Relaxed structures from a DFT study of these cases:
- an N dangling bond (backed by two Si) with added H near the interface of nitrided SiO2 on Si(110)
- an N dangling bond (backed by two Si) near the interface of nitrided SiO2 on Si(110)

They can include metastable forms and reference structures, such as a clean host or a free molecule. Learned potentials proposed many of the starting structures, and made any amorphous part.

A periodic cell (H5N8O68Si155, charge -1), relaxed in HSE06:
236
Lattice="10.8886 0 0 0 11.5491 0 -0.726 -0.4287 31.4864" pbc="T T T"
Si 1.241 7.723 0.593
Si 2.387 5.579 0.697
Si 7.695 1.759 0.844
Si 2.785 9.468 0.883
Si 2.324 1.859 1.038
Si 0.929 3.75 0.999
Si 7.95 5.559 0.976
Si 6.618 7.495 0.978
Si 1.239 11.296 0.959
Si 6.494 11.332 0.985
Si 6.505 3.716 1.148
Si 7.9 9.452 1.106
Si 9.276 1.747 2.679
Si 3.721 5.664 2.74
Si 10.752 7.596 2.662
Si 3.732 1.769 2.944
Si 5.06 3.73 2.95
Si 10.563 3.714 2.927
Si 9.329 5.695 2.858
Si 5.209 7.499 2.86
Si 3.898 9.45 2.918
Si 9.344 9.483 2.933
Si 5.144 11.414 2.896
Si 10.719 11.404 2.87
Si 7.938 1.785 4.657
Si 2.444 5.648 4.715
Si 1.107 7.574 4.689
Si 1.104 3.707 4.79
Si 6.571 3.725 4.755
Si 7.938 5.662 4.764
Si 6.564 7.552 4.779
Si 2.474 9.479 4.776
Si 7.928 9.481 4.805
Si 1.123 11.413 4.822
Si 6.578 11.422 4.76
Si 2.458 1.787 4.88
Si 9.282 1.8 6.622
Si 3.848 5.643 6.628
Si 10.645 7.577 6.638
Si 3.875 1.801 6.742
Si 5.233 3.729 6.688
Si 10.645 3.722 6.698
Si 9.294 5.648 6.688
Si 5.207 7.569 6.687
Si 3.855 9.498 6.683
Si 9.279 9.493 6.723
Si 5.227 11.419 6.697
Si 10.635 11.418 6.711
Si 1.137 -0.118 8.613
Si 2.507 1.803 8.65
Si 7.943 1.802 8.569
Si 1.143 3.725 8.596
Si 6.59 3.733 8.6
Si 2.498 5.653 8.558
Si 7.949 5.658 8.617
Si 1.137 7.58 8.561
Si 6.579 7.575 8.603
Si 2.496 9.507 8.597
Si 7.937 9.5 8.645
Si 6.583 11.426 8.627
Si -0.206 -0.114 10.534
Si 9.323 1.807 10.489
Si -0.204 3.732 10.511
Si 5.228 3.739 10.508
Si 3.863 5.661 10.481
Si 9.326 5.662 10.532
Si -0.203 7.589 10.509
Si 5.222 7.587 10.512
Si 3.864 9.511 10.515
Si 5.23 -0.117 10.56
Si 3.875 1.809 10.568
Si 9.32 9.511 10.552
Si 7.961 1.806 12.406
Si 1.165 3.732 12.423
Si 6.612 3.735 12.402
Si 2.518 5.671 12.405
Si 1.159 7.599 12.437
Si 6.605 7.601 12.416
Si 2.528 9.524 12.444
Si 1.166 -0.106 12.45
Si 6.604 -0.108 12.486
Si 2.534 1.806 12.501
Si 7.96 5.675 12.452
Si 7.97 9.52 12.481
Si 9.302 1.792 14.334
Si -0.254 3.731 14.287
Si 5.242 3.725 14.294
Si 3.935 5.675 14.281
Si 5.272 7.623 14.337
Si 3.93 9.558 14.341
Si -0.194 -0.099 14.361
Si 3.898 1.794 14.442
Si 9.326 5.679 14.379
Si -0.197 7.609 14.369
Si 9.344 9.538 14.403
Si 5.311 -0.102 14.469
Si 1.143 3.748 16.136
Si 2.515 5.645 16.123
Si 6.61 3.713 16.173
Si 1.303 7.636 16.183
Si 6.717 7.659 16.198
Si 2.574 9.595 16.238
Si 1.109 -0.106 16.319
Si 2.456 1.832 16.327
Si 7.973 1.812 16.277
Si 7.938 5.665 16.29
Si 8.101 9.549 16.407
Si 6.633 -0.14 16.477
Si 3.963 5.668 17.92
Si 5.258 7.594 17.973
Si 5.252 3.739 18.053
Si -0.132 3.814 18.063
Si 9.472 5.748 18.059
Si 0.046 7.548 18.116
Si 9.355 1.911 18.169
Si 3.834 9.417 18.217
Si -0.215 -0.018 18.307
Si 3.776 1.809 18.276
Si 5.113 -0.071 18.369
Si 9.529 9.425 18.351
O 6.383 4.075 19.23
O 0.968 4.016 19.283
H 8.484 1.972 19.374
O 3.252 5.854 19.386
O 6.013 7.487 19.422
O 2.786 8.954 19.408
O 0.768 0.307 19.581
O 9.125 5.973 19.675
N 0.705 7.147 19.717
O 8.672 9.067 19.709
O 5.649 0.399 19.899
N 3.209 1.445 19.938
Si 1.903 8.118 20.506
Si 1.693 1.092 20.65
Si 10.347 6.396 20.699
Si 6.097 4.083 20.837
Si 4.676 1.323 20.882
Si 1.105 3.97 20.907
O 5.06 2.886 21.041
Si 3.516 5.716 20.982
Si 5.985 7.175 21.004
Si 8.611 8.524 21.246
O 0.937 2.402 21.261
N 5.265 5.584 21.263
O 2.584 4.456 21.399
O 1.163 9.276 21.37
O 7.486 7.391 21.483
O 7.475 3.627 21.565
N -0.134 4.972 21.58
N 2.887 7.196 21.628
O 9.897 7.626 21.656
O 5.199 8.334 21.811
O 1.969 0.155 21.918
O 8.422 9.844 22.117
O 8.427 0.988 22.215
O 4.74 0.777 22.381
Si 1.759 10.24 22.527
Si 7.968 2.503 22.668
Si 3.868 8.162 22.71
O 3.172 9.588 22.95
Si 10.09 4.612 23.145
Si 8.188 11.13 23.053
O 9.315 3.185 23.264
O 6.677 2.234 23.613
O 9.019 5.726 23.622
O 6.686 11.166 23.617
Si 5.685 0.905 23.734
O 0.761 10.323 23.756
O 0.534 4.587 24.067
O 4.259 7.574 24.156
O 9.193 10.957 24.293
O 6.754 6.868 24.532
H 2.814 -0.015 24.891
Si 8.159 6.161 24.937
Si -0.262 10.62 24.944
O 4.855 0.959 25.057
Si 5.329 7.083 25.274
Si 0.941 5.21 25.494
O 0.778 6.836 25.5
O 9.03 7.262 25.726
O 0.13 0.388 25.806
H 7.879 4.982 25.764
O 4.807 5.669 25.799
O 2.413 4.688 25.896
O -0.278 9.301 25.89
Si 3.74 -0.023 26.033
Si -0.403 7.726 26.217
O 4.952 10.463 26.393
O -0.22 4.681 26.498
O 5.48 7.981 26.603
Si 3.836 4.79 26.701
O 4.694 3.442 26.931
O 2.537 10.49 26.878
Si -0.384 0.752 27.296
O 3.688 1.083 27.268
O 9.028 0.08 27.396
Si 5.521 9.389 27.398
O -0.484 2.332 27.586
O 7.073 9.77 27.692
O -0.328 7.431 27.805
Si -0.195 3.884 27.889
Si 4.502 2.229 27.988
O 3.499 5.441 28.157
Si 1.852 10.605 28.286
O 0.632 0.126 28.379
Si 8.218 10.643 28.381
O 1.246 4.127 28.544
O 5.806 1.706 28.823
O 1.311 9.164 28.796
O 9.614 4.528 28.912
O 4.758 9.252 28.864
O 3.541 2.879 29.105
Si 0.547 7.797 29.104
O 9.276 9.623 29.056
Si 2.275 5.193 29.191
O 1.606 6.633 29.404
O 2.893 11.014 29.501
O 7.621 0.017 29.566
O 8.027 2.698 29.631
Si 7.015 1.474 29.896
Si 3.975 9.967 30.094
Si 8.946 3.87 30.222
H 2.791 0.981 30.564
N -0.307 7.892 30.616
Si 9.562 9.277 30.599
Si 3.438 3.136 30.674
N 2.608 4.646 30.795
O 4.99 10.821 31.02
O 8.102 4.967 31.064
O 3.168 8.983 31.128
O 10.085 3.228 31.179
O 4.934 3.383 31.232
H 5.072 7.094 31.224
N 2.71 1.725 31.258
O 8.145 8.966 31.28
O -0.619 10.577 31.278

A periodic cell (H4N8O68Si155), relaxed in r2SCAN:
235
Lattice="10.8886 0 0 0 11.5491 0 -0.726 -0.4287 31.4864" pbc="T T T"
Si 1.312 7.778 0.592
Si 2.44 5.633 0.712
Si 7.757 1.775 0.827
Si 6.678 7.512 0.936
Si 2.834 9.523 0.895
Si 2.404 1.9 1.05
Si 1.006 3.787 1.021
Si 8.006 5.567 0.966
Si 7.959 9.481 1.037
Si 1.302 11.361 1.008
Si 6.539 11.359 0.96
Si 6.564 3.732 1.158
Si 10.789 7.629 2.641
Si 9.323 1.773 2.682
Si 3.782 5.695 2.741
Si 9.376 5.722 2.847
Si 5.276 7.526 2.837
Si 3.8 1.79 2.949
Si 10.609 3.74 2.925
Si 3.965 9.477 2.912
Si 9.373 9.511 2.898
Si 5.212 11.436 2.89
Si 10.757 11.431 2.891
Si 5.116 3.752 2.956
Si 7.974 1.805 4.659
Si 2.482 5.669 4.707
Si 1.142 7.595 4.675
Si 1.143 3.725 4.79
Si 6.611 3.747 4.767
Si 7.979 5.681 4.758
Si 6.605 7.57 4.772
Si 2.516 9.495 4.764
Si 7.968 9.497 4.788
Si 1.16 11.427 4.836
Si 6.622 11.439 4.764
Si 2.495 1.803 4.87
Si 9.312 1.811 6.627
Si 3.87 5.655 6.63
Si 10.675 7.587 6.63
Si 3.898 1.81 6.74
Si 5.255 3.74 6.691
Si 10.674 3.732 6.696
Si 9.323 5.659 6.688
Si 5.233 7.579 6.677
Si 3.88 9.506 6.682
Si 9.307 9.501 6.717
Si 5.25 11.427 6.692
Si 10.661 11.426 6.718
Si 1.151 -0.117 8.623
Si 2.52 1.804 8.646
Si 7.955 1.804 8.569
Si 1.157 3.727 8.601
Si 6.603 3.735 8.609
Si 2.512 5.655 8.56
Si 7.962 5.66 8.613
Si 1.151 7.581 8.564
Si 6.591 7.576 8.601
Si 2.509 9.508 8.594
Si 7.95 9.5 8.636
Si 6.596 11.426 8.626
Si -0.21 -0.121 10.538
Si 9.321 1.801 10.496
Si -0.206 3.726 10.511
Si 5.23 3.732 10.515
Si 3.865 5.655 10.487
Si 9.325 5.656 10.536
Si -0.205 7.583 10.508
Si 5.222 7.581 10.508
Si 3.864 9.505 10.518
Si 5.23 -0.125 10.556
Si 3.876 1.802 10.568
Si 9.318 9.504 10.553
Si 7.947 1.793 12.413
Si 1.151 3.72 12.428
Si 6.598 3.722 12.42
Si 2.505 5.657 12.407
Si 1.146 7.584 12.443
Si 6.59 7.588 12.418
Si 2.513 9.51 12.444
Si 1.15 -0.12 12.458
Si 6.591 -0.123 12.487
Si 2.518 1.792 12.494
Si 7.945 5.663 12.453
Si 7.957 9.504 12.482
Si 9.28 1.773 14.346
Si -0.283 3.714 14.286
Si 5.212 3.706 14.312
Si 3.905 5.654 14.294
Si 5.241 7.602 14.332
Si 3.899 9.536 14.348
Si -0.221 -0.124 14.367
Si 3.868 1.775 14.439
Si 9.299 5.66 14.386
Si -0.218 7.586 14.377
Si 9.319 9.512 14.413
Si 5.28 -0.123 14.463
Si 1.092 3.73 16.146
Si 2.48 5.615 16.139
Si 6.569 3.69 16.202
Si 1.26 7.604 16.21
Si 6.669 7.633 16.2
Si 1.069 -0.143 16.329
Si 2.397 1.808 16.307
Si 7.936 1.792 16.288
Si 7.891 5.64 16.291
Si 2.543 9.56 16.252
Si 8.06 9.515 16.414
Si 6.603 -0.166 16.464
Si 3.915 5.63 17.945
Si 5.221 7.548 17.982
Si 5.212 3.704 18.09
Si -0.189 3.783 18.075
Si 9.392 5.704 18.077
Si -0.028 7.498 18.129
Si 3.719 1.779 18.234
Si 9.304 1.875 18.191
Si 3.795 9.375 18.236
Si -0.28 -0.066 18.306
Si 5.072 -0.096 18.331
Si 9.462 9.38 18.375
O 0.909 4.002 19.301
O 6.306 3.992 19.327
H 8.436 1.938 19.402
O 3.184 5.825 19.408
O 6.014 7.391 19.414
O 2.718 8.908 19.411
O 0.695 0.248 19.594
O 9.03 5.93 19.699
N 0.619 7.084 19.742
O 8.604 9.03 19.748
O 5.622 0.431 19.85
N 3.136 1.411 19.899
Si 1.81 8.08 20.495
Si 1.625 1.066 20.625
Si 10.255 6.336 20.727
Si 4.599 1.29 20.827
Si 1.014 3.932 20.926
Si 5.967 4.038 20.921
Si 3.418 5.693 21.008
Si 5.916 7.137 21.002
O 4.918 2.845 21.143
O 0.858 2.359 21.263
N 5.165 5.562 21.314
Si 8.54 8.473 21.278
O 1.064 9.262 21.332
O 2.483 4.438 21.437
O 7.4 7.356 21.542
N -0.255 4.892 21.609
N 2.782 7.178 21.646
O 7.296 3.57 21.741
O 9.823 7.57 21.695
O 5.1 8.341 21.727
O 1.923 0.149 21.907
O 8.358 9.789 22.172
O 4.667 0.611 22.281
O 8.262 0.929 22.357
Si 1.669 10.228 22.474
Si 3.787 8.174 22.66
Si 7.786 2.436 22.825
O 3.079 9.591 22.939
Si 8.077 11.034 23.137
Si 9.988 4.544 23.19
O 9.145 3.142 23.402
Si 5.504 0.687 23.665
O 6.448 2.058 23.742
O 8.955 5.704 23.65
O 0.654 10.329 23.694
O 6.555 10.997 23.704
O 0.463 4.539 24.086
O 4.226 7.623 24.11
O 9.073 10.876 24.392
O 6.754 6.994 24.513
O 4.383 0.498 24.822
Si 8.132 6.242 24.943
Si -0.315 10.621 24.923
Si 5.318 7.211 25.224
Si 0.944 5.227 25.466
O 0.781 6.859 25.462
O 0.131 0.43 25.699
O 9.044 7.355 25.672
O 2.449 4.745 25.848
H 7.81 5.125 25.839
O 4.834 5.819 25.829
O -0.202 9.345 25.928
Si -0.384 7.755 26.203
Si 4.028 0.004 26.322
O -0.184 4.73 26.52
O 5.414 8.231 26.475
O 2.711 10.623 26.632
Si 3.859 4.898 26.68
O 4.781 3.576 26.912
O 5.325 10.795 26.879
Si -0.324 0.782 27.215
O 3.79 1.286 27.24
O 9.089 0.109 27.363
Si 5.74 9.39 27.538
O -0.397 2.346 27.559
O 7.335 9.545 27.745
O -0.343 7.451 27.794
Si -0.131 3.904 27.891
Si 4.62 2.408 28.021
O 3.522 5.515 28.142
Si 1.971 10.581 28.103
O 0.772 0.102 28.2
Si 8.349 10.635 28.369
O 1.323 4.12 28.528
O 1.481 9.102 28.497
O 5.907 1.832 28.813
O 9.684 4.541 28.92
Si 0.608 7.84 29.038
O 4.939 9.158 28.956
O 3.618 2.995 29.112
O 9.51 9.762 29.061
Si 2.313 5.219 29.189
O 3.056 10.97 29.266
O 1.613 6.644 29.37
O 7.582 -0.019 29.473
O 8.202 2.623 29.602
Si 7.106 1.476 29.884
Si 4.051 9.961 30.072
Si 9.037 3.849 30.225
H 2.847 1.03 30.522
N -0.163 8.017 30.584
Si 9.678 9.371 30.612
Si 3.487 3.197 30.694
N 2.653 4.7 30.798
O 8.143 4.921 31.045
O 4.982 10.891 31.007
O 3.149 9.037 31.066
N 2.744 1.766 31.216
O -0.695 3.237 31.175
O 4.984 3.425 31.243
H 5.108 7.097 31.193
O 8.228 9.022 31.21
O -0.563 10.683 31.317
